Relaxed structures: β-Al0.75In0.25GaO3/β-Al1.5In0.25Ga0.25O3 on β-AlGaO3(010)

Each layer is strained to the substrate's lattice, and an alloy is one ordered cell. In a superlattice, the layers' middles were held while the interfaces relaxed.

A superlattice of the two layers (Al31Ga18In7O84), relaxed in r2SCAN:
140
Lattice="5.714 0 0 -2.8961 11.6772 0 0 0 21.1889" pbc="T T T"
Ga 4.243 0.96 0.003
O 0.158 1.766 0.011
O 2.616 1.845 0.017
In 2.91 4.003 0.022
O 0.084 5.94 0.032
Al -0.074 7.799 0.006
O 0.077 9.687 0.004
O 2.639 9.782 0.019
Al -1.493 10.587 0.006
Al 1.271 1.731 1.526
O 1.43 3.706 1.541
O 4.3 3.855 1.532
Ga 0.035 4.909 1.547
Ga 2.871 7.09 1.508
O -1.199 7.848 1.535
O 1.241 7.96 1.519
Al 1.461 9.825 1.529
O -1.469 11.557 1.478
O 1.318 11.625 1.532
O 2.823 6.083 3.044
Ga -1.495 10.596 3.044
Ga 4.245 0.958 3.058
O 0.159 1.77 3.051
O 2.617 1.84 3.052
In 2.929 3.984 3.06
O 0.076 5.938 3.065
Al -0.074 7.791 3.057
O 0.122 9.664 3.06
O 2.608 9.721 3.059
Al 1.261 1.757 4.582
O 1.439 3.706 4.582
O 4.31 3.847 4.582
Ga 0.042 4.908 4.582
Ga 2.874 7.094 4.582
O -1.195 7.846 4.582
O 1.236 7.943 4.582
Al 1.451 9.812 4.582
O -1.474 11.595 4.582
O 1.328 11.617 4.582
Ga 4.244 0.958 6.11
O 0.152 1.784 6.11
O 2.619 1.845 6.11
In 2.935 3.985 6.11
O 0.075 5.931 6.11
O 2.827 6.08 6.11
Al -0.072 7.783 6.11
O 0.12 9.66 6.11
O 2.607 9.71 6.11
Ga -1.497 10.587 6.11
Al 1.261 1.748 7.635
O 1.434 3.7 7.632
O 4.31 3.841 7.635
Ga 0.039 4.905 7.629
Ga 2.874 7.091 7.643
O -1.197 7.849 7.635
O 1.239 7.946 7.638
Al 1.452 9.817 7.633
O -1.471 11.592 7.637
O 1.326 11.621 7.637
O 0.08 5.936 9.147
Ga 4.244 0.949 9.173
O 0.159 1.76 9.166
O 2.616 1.831 9.161
In 2.925 3.972 9.153
O 2.824 6.073 9.173
Al -0.068 7.792 9.157
O 0.125 9.671 9.159
O 2.602 9.735 9.16
Ga -1.494 10.592 9.17
Al 1.266 1.72 10.694
O 1.428 3.689 10.68
O 4.306 3.849 10.672
Ga 0.041 4.904 10.66
Ga 2.872 7.089 10.702
O -1.199 7.849 10.671
O 1.243 7.962 10.687
Al 1.457 9.839 10.686
O -1.464 11.551 10.731
O 1.322 11.653 10.733
Al 4.246 0.953 12.201
O 0.121 1.72 12.193
O 2.668 1.814 12.187
In 2.921 3.986 12.184
O 0.086 5.939 12.172
Al -0.069 7.798 12.196
O 0.08 9.686 12.198
O 2.644 9.775 12.186
Al -1.492 10.581 12.198
O 2.83 6.107 12.26
O 4.215 0.009 13.693
Al 1.27 1.696 13.693
O 1.417 3.676 13.687
O 4.304 3.842 13.698
Ga 0.034 4.901 13.681
Al 2.872 7.102 13.71
O -1.235 7.818 13.69
O 1.291 7.959 13.691
Al 1.459 9.855 13.688
O -1.459 11.512 13.692
Al 4.244 0.948 15.191
O 0.128 1.697 15.191
O 2.665 1.811 15.191
In 2.899 4.002 15.191
O 0.097 5.941 15.191
O 2.831 6.15 15.191
Al -0.071 7.8 15.191
O 0.082 9.686 15.191
O 2.639 9.798 15.191
Al -1.489 10.586 15.191
O 4.212 0.01 16.69
Al 1.274 1.688 16.69
O 1.411 3.677 16.69
O 4.293 3.851 16.69
Ga 0.028 4.9 16.69
Al 2.871 7.094 16.69
O -1.236 7.813 16.69
O 1.293 7.959 16.69
Al 1.461 9.855 16.69
O -1.454 11.509 16.69
Al 4.245 0.958 18.178
O 0.128 1.705 18.189
O 2.664 1.815 18.195
In 2.904 4.009 18.196
O 0.092 5.937 18.199
O 2.831 6.153 18.181
Al -0.074 7.796 18.189
O 0.079 9.68 18.189
O 2.646 9.781 18.19
Al -1.489 10.587 18.195
O 1.316 11.656 19.639
Al 1.275 1.706 19.685
O 1.418 3.691 19.691
O 4.297 3.845 19.698
Ga 0.028 4.903 19.711
Al 2.872 7.1 19.67
O -1.235 7.813 19.695
O 1.29 7.955 19.696
Al 1.462 9.841 19.694
O -1.465 11.518 19.696
O 2.828 6.118 21.13
